Relaxed point defects in K2SnO3 (Pnma)

Each is one defect in a periodic cell, named by the atoms that it adds and removes. Nearby atoms may have rearranged, and its site needn't be the most stable one. Unless it was free, the lattice is the bulk crystal's, which may come from another functional.

One interstitial Sn atom (K32O48Sn17, charge +2), loosely relaxed in r2SCAN:
97
Lattice="0 10.3409 -7.0352 0 -10.3409 -7.0352 -11.5118 0 -7.0352" pbc="T T T"
O -11.463 1.131 -19.245
K -9.94 -0.96 -18.435
K -7.324 0.904 -16.803
O -9.547 2.499 -16.824
Sn -7.296 -2.606 -16.512
O -5.803 -1.26 -16.029
O -8.709 -3.955 -15.786
O -8.665 -1.27 -15.728
Sn -10.124 -2.607 -15.191
K -10.066 -6.203 -14.921
K -10.179 0.875 -14.864
K -4.427 0.885 -14.887
O -6.671 2.622 -14.903
K -10.183 4.223 -14.892
K -7.188 -4.299 -13.359
O -10.702 7.739 -13.414
O -10.405 -2.603 -13.281
O -4.569 -2.499 -13.341
K -7.107 -0.973 -13.326
K -7.141 5.963 -13.311
K -1.506 -1.112 -13.189
Sn -7.124 2.53 -13.029
Sn -1.322 2.494 -12.971
Sn -7.116 -7.728 -12.949
O -8.598 -9.12 -12.551
O -2.825 1.133 -12.552
O -8.615 1.208 -12.554
O -2.837 3.818 -12.511
O -8.616 3.883 -12.522
O -8.631 -6.445 -12.449
O -5.735 1.148 -12.293
O -5.732 -6.363 -12.159
O -11.496 1.23 -12.191
O -5.745 3.808 -12.192
O -11.479 3.908 -12.168
O -11.49 -6.555 -12.029
Sn -4.229 2.44 -11.79
Sn -9.972 -7.855 -11.671
Sn -9.988 2.548 -11.728
K -4.388 -4.212 -11.398
K -9.903 -0.88 -11.361
K -4.31 -0.89 -11.381
K -10.043 6.072 -11.386
O -7.61 7.687 -11.384
K -9.833 -4.327 -11.29
O -7.507 -2.684 -11.313
O -2.001 -3.085 -11.104
K -4.486 5.081 -10.374
K -1.514 -6.028 -9.862
O -3.874 2.548 -9.881
O -3.779 -7.739 -9.777
K -7.291 -6.072 -9.799
K -1.489 0.947 -9.827
K -7.302 0.997 -9.797
O -9.585 2.499 -9.84
K -7.449 4.232 -9.817
K -1.479 4.18 -9.792
Sn -1.566 7.719 -9.583
Sn -7.312 -2.551 -9.405
Sn -1.502 -2.617 -9.309
O -0.059 6.391 -9.137
O -5.917 -1.078 -8.959
O -2.95 -1.147 -9.038
O -0.039 -1.275 -8.916
O -0.047 -3.967 -8.836
O -5.678 -3.75 -8.786
O -2.901 9.079 -8.821
O -8.738 -1.257 -8.694
O -5.882 6.427 -8.744
O -2.926 6.415 -8.75
O -8.662 -3.928 -8.646
Sn -10.227 -2.611 -8.252
Sn -4.432 -2.238 -8.271
Sn -4.402 7.785 -8.216
O -0.863 -7.665 -7.803
K -4.393 -6.099 -7.817
K -10.22 0.832 -7.827
K -4.403 1.029 -7.801
O -0.979 2.572 -7.805
O -6.689 2.686 -7.8
O -2.809 -3.504 -7.747
K -4.428 4.273 -7.578
O -4.5 -1.75 -6.35
K -0.766 -4.539 -6.309
K -7.104 -0.844 -6.253
K -1.316 -0.797 -6.34
K -1.39 6.011 -6.308
Sn -1.365 2.595 -5.913
Sn -3.596 -3.453 -5.642
O -2.875 1.295 -5.44
O -2.849 3.96 -5.42
O -5.759 1.322 -5.064
Sn -4.236 2.647 -4.617
O -2.042 -2.635 -4.512
K -4.253 -0.556 -4.054
K -1.456 0.981 -2.723
O -0.065 -1.305 -2.138

One interstitial Sn atom (K32O48Sn17, charge +3, atomic moments summing to 0.9 μB), loosely relaxed in r2SCAN:
97
Lattice="0 10.3409 -7.0352 0 -10.3409 -7.0352 -11.5118 0 -7.0352" pbc="T T T"
O -11.415 1.227 -19.278
K -9.858 -0.945 -18.604
K -7.037 0.909 -17.056
O -9.54 2.724 -16.893
O -11.392 -1.552 -16.577
Sn -7.38 -2.517 -16.292
O -8.812 -3.926 -15.692
O -5.883 -1.213 -15.711
O -8.764 -1.292 -15.311
Sn -10.322 -2.649 -15.215
K -10.246 -6.149 -14.878
K -8.936 1.318 -14.915
K -10.317 4.302 -14.831
K -11.426 0.204 -14.698
K -4.389 0.88 -14.694
O -6.696 2.543 -14.728
O -11.302 -2.227 -13.513
K -7.06 -4.345 -13.289
O -4.76 -2.764 -13.252
O -10.615 7.532 -13.331
K -1.309 -0.975 -13.221
K -6.994 -0.956 -13.094
K -7.472 6.109 -13.109
Sn -7.117 -7.746 -13.018
Sn -1.352 2.552 -12.972
Sn -7.058 2.608 -12.811
O -8.657 -6.428 -12.64
O -2.903 3.893 -12.566
O -8.685 3.871 -12.524
O -8.52 -9.102 -12.437
O -2.795 1.218 -12.393
O -8.5 1.219 -12.287
O -11.408 1.167 -12.176
O -5.657 1.255 -12.096
O -5.809 -6.549 -11.962
O -5.752 3.952 -12.011
Sn -9.97 -7.754 -11.736
Sn -9.98 2.541 -11.626
Sn -4.194 2.596 -11.634
O -2.116 -2.749 -11.377
K -10.033 -0.97 -11.387
K -4.216 -0.963 -11.407
K -9.942 -4.379 -11.274
K -4.313 -4.375 -11.309
K -4.315 6.085 -11.311
O -7.55 -2.757 -11.207
K -10.185 6.008 -11.232
O -7.513 8.039 -11.18
K -1.561 0.882 -9.988
O -3.881 -8.062 -9.826
K -1.656 -6.194 -9.775
O -3.699 2.617 -9.776
K -1.518 4.23 -9.794
K -7.317 -6.059 -9.668
K -7.296 0.891 -9.734
O -9.574 2.576 -9.746
K -7.371 4.296 -9.714
Sn -1.55 -2.736 -9.541
Sn -1.574 7.808 -9.398
Sn -7.285 -2.63 -9.296
O -0.101 6.444 -9.084
O -5.647 -1.286 -9.013
O -5.889 6.452 -8.899
O -0.204 -4.082 -8.799
O -3.094 -3.954 -8.789
O -2.988 6.431 -8.821
O -8.757 -3.977 -8.698
O -2.952 9.08 -8.565
O -8.629 -1.298 -8.512
O -2.61 -1.306 -8.416
O -5.945 -3.805 -8.239
Sn -10.201 -2.634 -8.173
Sn -4.341 -2.54 -8.11
Sn -4.454 7.72 -8.105
K -4.368 0.96 -7.894
K -4.405 4.267 -7.875
O -0.995 -7.771 -7.828
K -4.479 -6.167 -7.832
K -10.193 0.891 -7.822
O -6.608 2.641 -7.839
O -0.977 2.55 -7.799
K -1.41 -4.445 -6.34
K -7.036 -0.874 -6.31
K -1.47 5.954 -6.302
O -3.993 -2.142 -6.19
Sn -2.102 -1.225 -6.004
Sn -1.321 2.437 -5.903
O -2.722 0.868 -5.471
O -2.928 3.638 -5.517
O -5.662 1.147 -5.351
O -0.01 -6.44 -5.112
O -0.063 3.824 -5.031
Sn -4.287 2.427 -4.663
O -2.013 -2.319 -4.285
K -4.517 -0.836 -3.909
K -1.517 0.864 -2.712
O -0.038 -1.249 -1.894

One interstitial Sn atom (K32O48Sn17, charge +1, atomic moments summing to 0.7 μB), loosely relaxed in r2SCAN:
97
Lattice="0 10.3409 -7.0352 0 -10.3409 -7.0352 -11.5118 0 -7.0352" pbc="T T T"
O -11.46 1.131 -19.253
K -9.943 -0.965 -18.435
K -7.327 0.901 -16.805
O -9.549 2.5 -16.824
Sn -7.294 -2.607 -16.517
O -5.807 -1.256 -16.026
O -8.702 -3.96 -15.79
O -8.658 -1.271 -15.726
Sn -10.126 -2.613 -15.202
K -10.076 -6.195 -14.918
K -10.18 0.866 -14.864
K -4.429 0.884 -14.883
O -6.671 2.615 -14.901
K -10.18 4.221 -14.89
K -7.186 -4.291 -13.357
O -10.706 7.736 -13.407
O -10.393 -2.603 -13.286
O -4.599 -2.498 -13.341
K -7.109 -0.98 -13.32
K -7.141 5.968 -13.31
K -1.499 -1.115 -13.199
Sn -7.123 2.527 -13.026
Sn -1.323 2.494 -12.973
Sn -7.115 -7.726 -12.95
O -8.615 1.203 -12.551
O -8.593 -9.121 -12.543
O -8.633 -6.443 -12.453
O -2.822 1.129 -12.549
O -2.836 3.812 -12.503
O -8.614 3.882 -12.518
O -5.734 1.144 -12.287
O -5.731 -6.361 -12.161
O -11.493 1.224 -12.192
O -5.747 3.799 -12.182
O -11.478 3.907 -12.166
O -11.491 -6.553 -12.031
Sn -4.225 2.435 -11.78
Sn -9.972 -7.854 -11.673
Sn -9.988 2.545 -11.728
K -4.367 -4.203 -11.39
K -9.913 -0.892 -11.357
K -4.294 -0.897 -11.375
K -10.057 6.079 -11.379
O -7.619 7.695 -11.389
K -9.834 -4.323 -11.287
O -7.54 -2.685 -11.315
O -1.958 -3.069 -11.14
K -4.479 5.086 -10.376
K -1.52 -6.018 -9.862
O -3.871 2.549 -9.871
O -3.782 -7.734 -9.767
K -7.279 -6.066 -9.794
K -1.477 0.947 -9.835
K -7.302 0.984 -9.801
O -9.585 2.5 -9.839
K -7.446 4.232 -9.817
K -1.48 4.179 -9.793
Sn -1.572 7.721 -9.589
Sn -7.316 -2.562 -9.404
Sn -1.512 -2.622 -9.315
O -0.066 6.386 -9.142
O -5.916 -1.082 -8.977
O -2.928 -1.114 -9.025
O -0.024 -1.279 -8.94
O -0.039 -3.979 -8.84
O -5.706 -3.777 -8.774
O -2.905 9.084 -8.813
O -8.742 -1.257 -8.689
O -5.884 6.42 -8.745
O -2.922 6.411 -8.733
O -8.678 -3.941 -8.643
Sn -4.416 -2.258 -8.307
Sn -10.233 -2.615 -8.25
Sn -4.405 7.782 -8.216
O -0.868 -7.67 -7.808
K -4.382 -6.08 -7.799
K -10.217 0.83 -7.826
K -4.399 1.008 -7.795
O -0.976 2.569 -7.804
O -6.691 2.68 -7.802
O -2.795 -3.505 -7.702
K -4.426 4.264 -7.585
O -4.496 -1.701 -6.387
K -1.332 -0.802 -6.367
K -0.777 -4.515 -6.29
K -7.099 -0.847 -6.267
K -1.38 6.006 -6.325
Sn -1.362 2.592 -5.911
Sn -3.632 -3.407 -5.629
O -2.871 1.296 -5.427
O -2.848 3.959 -5.425
O -5.757 1.328 -5.058
Sn -4.232 2.651 -4.609
O -2.039 -2.608 -4.52
K -4.258 -0.563 -4.057
K -1.462 0.976 -2.728
O -0.072 -1.299 -2.129

O in place of one K atom (K31O49Sn16, charge -1), loosely relaxed in r2SCAN:
96
Lattice="0 10.3409 -7.0352 0 -10.3409 -7.0352 -11.5118 0 -7.0352" pbc="T T T"
O -11.465 1.222 -19.328
K -9.934 -0.861 -18.387
O -9.564 2.389 -16.979
K -7.283 0.917 -16.82
Sn -7.284 -2.553 -16.471
O -5.781 -1.223 -16.004
O -8.661 -3.886 -15.672
O -8.648 -1.208 -15.649
Sn -10.154 -2.533 -15.186
K -10.174 -6.067 -14.923
K -4.441 0.922 -14.839
K -10.18 1.179 -14.821
O -6.717 2.558 -14.785
O -10.552 7.779 -13.351
K -7.056 -4.252 -13.295
O -4.814 -2.551 -13.332
O -10.57 -2.549 -13.299
K -1.344 -0.974 -13.331
K -7.107 -0.842 -13.318
K -7.214 6.089 -13.303
Sn -7.055 -7.72 -12.988
Sn -1.344 2.586 -13.028
Sn -7.112 2.616 -12.894
O -8.568 -9.082 -12.667
O -8.593 -6.408 -12.56
O -2.84 3.935 -12.598
O -2.832 1.248 -12.521
O -8.579 1.269 -12.42
O -8.571 3.951 -12.296
O -11.468 -6.439 -12.208
O -11.4 1.25 -12.172
O -5.698 3.96 -12.161
O -5.747 -6.397 -12.065
O -5.7 1.285 -12.116
Sn -9.957 -7.79 -11.815
Sn -4.187 2.622 -11.716
Sn -9.946 2.598 -11.565
K -9.925 -4.281 -11.355
K -4.19 -4.249 -11.365
O -7.661 -2.535 -11.366
K -4.179 6.077 -11.355
O -1.916 -2.615 -11.327
K -9.942 -0.884 -11.326
K -4.244 -0.899 -11.349
K -10.014 6.105 -11.336
O -7.709 7.811 -11.321
K -1.502 0.793 -10.007
O -3.69 2.641 -9.852
K -7.256 4.298 -9.758
O -3.868 -7.685 -9.706
K -7.229 0.939 -9.719
O -9.438 2.5 -9.701
K -1.279 4.203 -9.728
K -7.549 -6.114 -9.623
K -1.665 -6.012 -9.643
Sn -7.274 -2.548 -9.473
Sn -1.523 7.796 -9.492
Sn -1.52 -2.582 -9.432
O -0.005 6.475 -9.109
O -5.766 -3.878 -9.019
O -5.778 -1.204 -8.956
O -0.013 -1.232 -9.007
O -5.768 6.449 -8.987
O -0.029 -3.9 -8.91
O -8.628 -3.884 -8.675
O -8.671 -1.226 -8.684
O -2.901 -1.223 -8.661
O -2.915 9.125 -8.67
O -2.905 -3.886 -8.59
O -2.869 6.452 -8.645
Sn -10.153 -2.605 -8.209
Sn -4.41 -2.551 -8.167
Sn -4.388 7.779 -8.182
O -0.894 -7.743 -7.865
K -4.294 4.291 -7.86
K -4.534 -6 -7.804
K -10.198 0.845 -7.84
K -4.226 1.005 -7.814
O -6.497 2.671 -7.804
O -1.424 2.029 -7.713
O -0.484 3.265 -7.454
K -1.129 5.914 -6.376
K -1.308 -4.23 -6.25
O -4.86 -2.591 -6.287
K -7.075 -0.89 -6.305
K -1.294 -0.811 -6.304
Sn -1.324 2.6 -5.686
O -2.877 3.915 -5.456
O -2.794 1.255 -5.174
O -5.702 1.264 -5.124
O -0.048 3.87 -4.657
Sn -4.249 2.611 -4.562
O -1.98 -2.517 -4.335
K -4.235 -0.906 -4.314
K -1.551 0.91 -2.702
O -0.042 -1.221 -1.922

O in place of one K atom (K31O49Sn16, charge -3), loosely relaxed in r2SCAN:
96
Lattice="0 10.3409 -7.0352 0 -10.3409 -7.0352 -11.5118 0 -7.0352" pbc="T T T"
O -11.417 1.177 -19.424
K -9.902 -0.862 -18.381
O -9.828 2.35 -16.957
K -7.271 1.138 -16.835
Sn -7.247 -2.497 -16.504
O -11.412 6.468 -16.131
O -11.502 -3.946 -15.989
O -5.783 -1.152 -15.967
O -8.592 -3.892 -15.733
O -8.657 -1.218 -15.679
K -10.167 -6.157 -15.161
Sn -10.124 -2.593 -15.222
K -9.007 4.054 -15.207
K -4.341 1.048 -14.955
K -10.332 0.927 -14.796
O -6.713 2.615 -14.76
O -10.969 3.364 -13.71
O -4.846 -2.538 -13.354
K -7.091 -0.779 -13.383
K -7.105 -4.214 -13.272
O -10.488 -2.64 -13.326
K -1.32 -1 -13.34
O -10.509 7.751 -13.311
K -7.078 6.177 -13.208
Sn -7.06 -7.705 -13.036
Sn -1.332 2.55 -13.045
Sn -7.101 2.638 -12.861
O -2.898 3.874 -12.875
O -8.676 -6.438 -12.681
O -8.579 1.298 -12.579
O -8.525 -9.09 -12.548
O -2.799 1.213 -12.5
O -5.695 -6.349 -12.346
O -8.493 4.039 -12.334
O -11.404 1.058 -12.216
O -5.666 1.304 -12.111
O -5.67 3.988 -12.139
Sn -9.979 -7.804 -11.833
Sn -10.087 2.659 -11.847
Sn -4.151 2.65 -11.775
K -4.173 -4.312 -11.45
O -1.888 -2.729 -11.359
O -7.647 -2.444 -11.367
K -9.927 -0.862 -11.362
K -4.257 -0.91 -11.365
K -4.037 6.029 -11.369
K -9.84 -4.326 -11.341
K -10.057 5.984 -11.342
O -7.677 7.89 -11.349
K -1.469 0.798 -10.009
O -9.414 2.492 -9.983
O -3.568 2.808 -9.945
O -4.011 -7.507 -9.824
K -7.29 0.934 -9.837
K -7.268 4.291 -9.823
Sn -1.503 -2.624 -9.464
Sn -7.228 -2.493 -9.481
Sn -1.471 7.78 -9.451
K -1.836 -6.04 -9.445
O -5.641 -3.751 -9.159
K -0.883 3.875 -9.203
O -5.691 6.523 -9.094
O -0.006 -1.296 -9.021
O -2.928 -1.205 -8.873
O -5.804 -1.118 -8.88
O -8.674 -1.184 -8.709
O -2.901 9.158 -8.724
O -8.515 -3.804 -8.582
O -2.794 6.496 -8.52
O -2.83 -3.815 -8.436
Sn -10.104 -2.565 -8.168
Sn -4.373 -2.471 -8.181
Sn -4.357 7.831 -8.188
O -0.807 -7.795 -7.858
K -4.762 -5.926 -7.935
K -10.101 0.938 -7.939
K -4.146 1.091 -7.898
O -6.646 2.594 -7.892
K -4.355 4.324 -7.943
O -1.589 1.74 -7.7
K -1.412 -0.799 -6.363
O -4.801 -2.537 -6.293
K -7.016 -0.806 -6.338
K -1.237 -4.272 -6.207
K -1.057 5.806 -6.248
Sn -1.249 2.498 -5.915
O -2.875 3.872 -5.741
O -5.693 1.311 -5.175
O -0.037 -6.48 -5.068
O -2.787 1.237 -5.092
Sn -4.186 2.656 -4.71
O -1.923 -2.563 -4.296
K -4.206 -0.861 -4.289
O -0.375 3.571 -4.266
K -1.328 1.026 -2.864
O -0.033 -1.223 -1.839

O in place of one K atom (K31O49Sn16, charge -2, atomic moments summing to 0.9 μB), loosely relaxed in r2SCAN:
96
Lattice="0 10.3409 -7.0352 0 -10.3409 -7.0352 -11.5118 0 -7.0352" pbc="T T T"
O -11.421 1.192 -19.451
K -9.904 -0.858 -18.39
O -9.884 2.333 -16.937
K -7.309 1.089 -16.836
Sn -7.244 -2.508 -16.493
O -11.509 -1.293 -16.062
O -11.412 6.457 -16.123
O -11.489 -3.949 -15.997
O -5.779 -1.17 -15.959
O -8.584 -3.891 -15.695
O -8.654 -1.215 -15.676
Sn -10.122 -2.589 -15.219
K -9.037 4.068 -15.229
K -10.137 -6.115 -15.036
K -4.382 1.013 -14.932
K -10.321 0.899 -14.799
O -6.747 2.604 -14.786
O -11.091 3.476 -13.672
O -4.83 -2.56 -13.35
K -7.086 -0.807 -13.368
O -10.523 -2.592 -13.328
K -1.323 -0.988 -13.346
O -10.521 7.782 -13.325
K -7.083 -4.224 -13.245
K -7.05 6.163 -13.221
Sn -1.333 2.563 -13.077
Sn -7.064 -7.712 -13.007
Sn -7.08 2.622 -12.88
O -2.895 3.883 -12.847
O -8.653 -6.433 -12.617
O -8.589 1.294 -12.554
O -8.53 -9.09 -12.525
O -2.797 1.222 -12.512
O -8.516 4 -12.359
O -5.664 -6.37 -12.324
O -11.434 1.186 -12.119
O -5.667 1.291 -12.124
O -5.679 3.973 -12.148
Sn -9.987 -7.801 -11.816
Sn -10.001 2.637 -11.76
Sn -4.148 2.643 -11.773
K -9.853 -4.302 -11.352
K -4.167 -4.305 -11.426
O -1.891 -2.698 -11.359
O -7.667 -2.446 -11.364
K -4.24 -0.919 -11.363
K -4.048 6.024 -11.367
K -9.983 6.068 -11.354
K -9.953 -0.866 -11.344
O -7.676 7.866 -11.34
K -1.441 0.78 -10.045
O -9.437 2.532 -9.889
O -3.599 2.798 -9.932
O -3.899 -7.574 -9.811
K -7.274 0.937 -9.804
K -7.252 4.298 -9.804
K -1.728 -6.038 -9.585
Sn -1.493 -2.627 -9.467
Sn -7.231 -2.498 -9.482
Sn -1.472 7.761 -9.461
K -1.042 3.945 -9.334
O -5.655 -3.769 -9.154
O -5.692 6.504 -9.09
O -5.79 -1.134 -8.886
O -2.905 -1.222 -8.826
O -8.673 -1.175 -8.72
O -2.9 9.136 -8.72
O -8.517 -3.8 -8.564
O -2.837 -3.86 -8.508
O -2.797 6.466 -8.547
Sn -10.105 -2.555 -8.179
Sn -4.366 -2.501 -8.188
Sn -4.355 7.807 -8.189
K -4.724 -5.957 -7.964
O -0.831 -7.771 -7.901
K -10.133 0.922 -7.912
K -4.129 1.062 -7.909
O -6.636 2.599 -7.861
K -4.371 4.319 -7.907
O -1.497 1.758 -7.744
K -1.385 -0.834 -6.355
O -4.786 -2.567 -6.299
K -7.024 -0.822 -6.335
K -1.098 5.898 -6.279
K -1.267 -4.268 -6.236
Sn -1.31 2.468 -5.939
O -2.831 3.856 -5.667
O -0.027 -6.467 -5.106
O -2.804 1.212 -5.149
O -5.705 1.296 -5.136
Sn -4.2 2.627 -4.68
O -0.167 3.857 -4.522
O -1.921 -2.558 -4.306
K -4.232 -0.896 -4.297
K -1.471 0.934 -2.804
O -0.038 -1.226 -1.87

O in place of one Sn atom (K32O49Sn15, charge -2), loosely relaxed in r2SCAN:
96
Lattice="0 10.3409 -7.0352 0 -10.3409 -7.0352 -11.5118 0 -7.0352" pbc="T T T"
K -10.018 -0.574 -18.445
K -7.318 0.853 -17.021
O -9.508 2.591 -16.937
Sn -7.3 -2.614 -16.463
O -5.818 -1.256 -16.018
O -8.682 -1.248 -15.722
O -8.656 -3.934 -15.612
Sn -10.164 -2.591 -15.197
K -4.477 0.921 -14.955
K -10.113 0.906 -14.899
O -6.828 2.491 -14.873
K -10.14 4.298 -14.864
K -10.115 -6.199 -14.505
K -7.01 -4.297 -13.291
O -10.555 -2.556 -13.306
O -4.767 -2.518 -13.323
K -1.537 -0.968 -13.314
K -7.113 -0.901 -13.306
K -7.072 6.023 -13.323
O -10.558 7.772 -13.303
Sn -7.158 2.55 -12.956
Sn -7.141 -7.819 -12.931
Sn -1.306 2.561 -12.861
O -8.366 -9.325 -12.674
O -3.077 1.267 -12.684
O -8.687 1.232 -12.511
O -8.612 3.917 -12.448
O -2.907 3.921 -12.411
O -8.359 -6.313 -12.322
O -5.629 -6.438 -12.175
O -0.332 0.985 -12.2
O -11.445 3.932 -12.187
O -5.758 3.906 -12.244
O -11.497 1.248 -12.099
O -5.874 1.246 -12.033
Sn -4.269 2.566 -11.707
Sn -9.993 2.583 -11.638
K -10.011 -4.396 -11.362
K -4.193 -4.288 -11.357
O -1.97 -2.651 -11.311
O -7.654 -2.589 -11.343
K -9.974 -0.922 -11.305
K -4.252 -0.852 -11.32
K -4.221 6.033 -11.339
K -9.974 6.128 -11.326
O -7.645 7.619 -11.319
O -9.795 -7.074 -11.026
O -3.722 -7.746 -9.842
K -7.242 -6.076 -9.849
K -1.45 -6.061 -9.782
K -1.529 0.918 -9.818
O -3.86 2.528 -9.805
K -1.544 4.25 -9.812
K -7.332 4.277 -9.783
O -9.617 2.585 -9.741
K -7.364 0.949 -9.629
Sn -1.529 7.751 -9.456
Sn -7.298 -2.6 -9.449
Sn -1.527 -2.58 -9.436
O -5.784 -3.944 -8.977
O -0.019 -3.91 -8.969
O -5.806 -1.272 -8.933
O -0.051 -1.237 -8.921
O -5.778 6.412 -8.938
O -0.032 6.422 -8.936
O -2.902 -3.935 -8.654
O -8.693 -1.253 -8.697
O -2.928 -1.253 -8.652
O -2.948 9.105 -8.747
O -8.658 -3.924 -8.611
O -2.897 6.432 -8.612
Sn -10.172 -2.564 -8.158
Sn -4.403 -2.613 -8.178
Sn -4.41 7.772 -8.187
O -1.004 -7.602 -7.755
K -4.295 -6.14 -7.803
K -4.472 0.9 -7.811
O -0.793 2.569 -7.827
O -6.644 2.725 -7.781
K -4.418 4.246 -7.831
K -10.236 0.938 -7.507
K -1.386 -4.322 -6.284
O -4.766 -2.648 -6.282
K -7.055 -1.045 -6.26
K -1.311 -0.922 -6.262
K -1.304 6.077 -6.264
Sn -1.304 2.577 -5.955
O -2.799 1.24 -5.539
O -2.776 3.924 -5.505
O -5.614 1.217 -5.123
O -0.183 -6.289 -5.043
Sn -4.172 2.577 -4.694
O -1.932 -2.616 -4.307
K -4.159 -0.909 -4.338
K -1.466 0.982 -2.633
O -0.057 -1.245 -1.924

O in place of one Sn atom (K32O49Sn15, charge -4), loosely relaxed in r2SCAN:
96
Lattice="0 10.3409 -7.0352 0 -10.3409 -7.0352 -11.5118 0 -7.0352" pbc="T T T"
K -7.081 1.011 -16.685
O -10.636 2.809 -16.545
Sn -7.278 -2.552 -16.419
O -9.143 2.718 -16.335
O -11.445 -3.866 -16.046
O -5.798 -1.225 -15.911
O -8.628 -3.869 -15.583
O -8.645 -1.204 -15.611
Sn -10.149 -2.539 -15.151
K -10.199 0.933 -14.812
K -4.295 0.868 -14.784
K -9.92 -6.139 -14.554
O -6.523 2.542 -14.603
K -10.152 4.415 -14.649
O -10.645 7.372 -13.55
K -7.033 5.959 -13.36
K -6.93 -4.263 -13.32
O -10.621 -2.595 -13.279
O -4.636 -2.502 -13.29
K -1.439 -1.17 -13.323
K -6.993 -0.81 -13.281
Sn -1.459 2.493 -13.078
Sn -7.101 2.565 -12.769
O -0.344 0.928 -12.602
O -8.188 -6.379 -12.518
O -5.408 -6.402 -12.544
O -3.076 1.192 -12.495
O -8.679 1.25 -12.424
O -2.95 3.892 -12.431
O -8.583 3.93 -12.347
O -11.421 3.928 -12.242
O -5.766 3.921 -11.96
O -5.871 1.238 -11.809
K -9.752 -8.439 -11.709
Sn -10.008 2.602 -11.633
Sn -4.254 2.557 -11.575
O -7.49 -2.54 -11.414
K -9.901 -1.023 -11.386
K -4.16 -4.304 -11.341
O -1.937 -2.715 -11.274
K -4.252 6.02 -11.32
K -9.945 6.282 -11.345
O -7.513 7.598 -11.288
K -4.239 -0.872 -11.225
K -9.922 -5.191 -11.097
K -1.278 0.95 -9.953
K -6.993 -6.218 -9.861
K -1.357 4.117 -9.94
O -4.595 -7.992 -9.793
O -3.559 2.474 -9.787
K -7.361 4.431 -9.821
K -1.144 -6.058 -9.691
O -9.815 2.708 -9.721
Sn -1.555 7.718 -9.569
Sn -7.252 -2.633 -9.508
Sn -1.502 -2.585 -9.4
K -7.499 0.974 -9.422
O -0.009 6.379 -9.299
O -5.705 -3.961 -9.069
O -5.842 -1.295 -8.851
O -5.738 6.459 -8.921
O -8.751 -1.352 -8.837
O -0.104 -1.216 -8.785
O -2.935 9.078 -8.773
O -8.586 -4.003 -8.731
O -2.956 -1.276 -8.674
O -2.836 -3.936 -8.563
O -2.834 6.428 -8.608
Sn -10.184 -2.703 -8.365
Sn -4.404 -2.639 -8.158
Sn -4.363 7.768 -8.163
O -6.264 2.894 -8.134
O -1.761 -7.839 -7.979
K -4.152 -6.254 -7.865
K -10.544 0.856 -7.903
K -4.319 0.935 -7.871
K -4.073 4.198 -7.906
O -1.503 2.754 -7.654
O -8.342 1.254 -6.787
O -4.854 -2.711 -6.287
K -7.335 -1.009 -6.28
K -1.378 -0.901 -6.277
Sn -7 2.637 -6.34
K -1.402 5.933 -6.255
K -1.349 -4.289 -6.219
Sn -1.407 2.566 -5.753
O -0.12 -6.449 -5.571
O -5.833 1.234 -5.292
O -2.912 1.176 -5.349
O -0.01 1.235 -5.052
O -2.684 3.809 -4.797
Sn -4.333 2.503 -4.647
O -2.133 -2.542 -4.37
K -4.433 -0.948 -4.361
K -1.707 0.807 -2.835
O -0.08 -1.317 -2.031

O in place of one Sn atom (K32O49Sn15, charge -1, atomic moments summing to 0.9 μB), loosely relaxed in r2SCAN:
96
Lattice="0 10.3409 -7.0352 0 -10.3409 -7.0352 -11.5118 0 -7.0352" pbc="T T T"
K -10.035 -0.625 -18.419
O -9.355 2.918 -17.115
K -7.295 0.839 -16.97
Sn -7.298 -2.625 -16.45
O -5.808 -1.272 -16.017
O -8.686 -1.243 -15.738
O -8.656 -3.922 -15.56
Sn -10.172 -2.571 -15.193
K -10.098 0.927 -14.883
K -4.472 0.91 -14.939
K -10.117 4.312 -14.854
O -6.846 2.446 -14.847
K -10.201 -6.135 -14.673
K -7.064 -4.373 -13.291
O -4.838 -2.587 -13.309
O -10.569 -2.546 -13.301
K -7.138 -0.945 -13.273
K -1.456 -0.892 -13.3
K -7.05 5.99 -13.317
O -10.571 7.82 -13.295
Sn -7.095 -7.944 -12.923
Sn -7.146 2.528 -12.933
Sn -1.321 2.587 -12.9
O -3.038 1.284 -12.672
O -8.359 -9.385 -12.619
O -8.667 1.219 -12.459
O -8.617 3.902 -12.468
O -2.867 3.936 -12.372
O -11.477 3.943 -12.166
O -5.743 3.895 -12.239
O -8.538 -6.503 -12.098
O -5.754 -6.506 -12.146
O -0.259 1.123 -12.132
O -11.484 1.261 -12.148
O -5.839 1.227 -12.029
Sn -4.262 2.563 -11.694
Sn -10 2.589 -11.642
O -9.646 -7.272 -11.438
K -4.202 -4.292 -11.353
K -10.032 -4.354 -11.302
O -7.686 -2.681 -11.33
O -1.979 -2.605 -11.326
K -9.988 -0.918 -11.293
K -4.244 -0.878 -11.338
K -4.234 6.039 -11.3
K -9.986 6.139 -11.35
O -7.657 7.571 -11.302
O -3.799 -7.711 -9.844
K -1.482 -6.051 -9.803
K -1.549 0.921 -9.801
O -3.854 2.53 -9.797
K -7.362 4.3 -9.804
K -1.511 4.256 -9.831
K -7.056 -6.088 -9.746
O -9.624 2.608 -9.747
K -7.361 0.955 -9.645
Sn -1.525 -2.567 -9.451
Sn -7.296 -2.606 -9.441
Sn -1.532 7.763 -9.421
O -5.766 -3.935 -8.977
O -0.014 -3.899 -8.985
O -5.807 -1.269 -8.935
O -0.052 -1.22 -8.926
O -5.787 6.391 -8.927
O -0.021 6.433 -8.93
O -2.896 -3.93 -8.677
O -8.691 -1.238 -8.714
O -2.946 9.097 -8.669
O -2.921 -1.251 -8.639
O -2.902 6.421 -8.614
O -8.641 -3.905 -8.549
Sn -4.397 -2.609 -8.18
Sn -4.419 7.749 -8.161
Sn -10.165 -2.545 -8.147
K -4.439 4.243 -7.855
O -1.028 -7.638 -7.791
K -4.25 -6.126 -7.763
K -4.438 0.878 -7.827
O -0.785 2.598 -7.833
O -6.755 2.776 -7.761
K -10.214 0.953 -7.525
K -1.441 -4.21 -6.286
O -4.74 -2.674 -6.28
K -7.073 -1.133 -6.259
K -1.311 -0.9 -6.256
K -1.324 6.099 -6.272
Sn -1.311 2.601 -5.967
O -2.781 1.252 -5.507
O -2.843 3.928 -5.544
O -0.153 -6.186 -5.198
O -5.566 1.159 -5.189
Sn -4.178 2.57 -4.704
O -1.932 -2.582 -4.274
K -4.155 -0.943 -4.322
K -1.491 0.963 -2.677
O -0.057 -1.23 -1.905
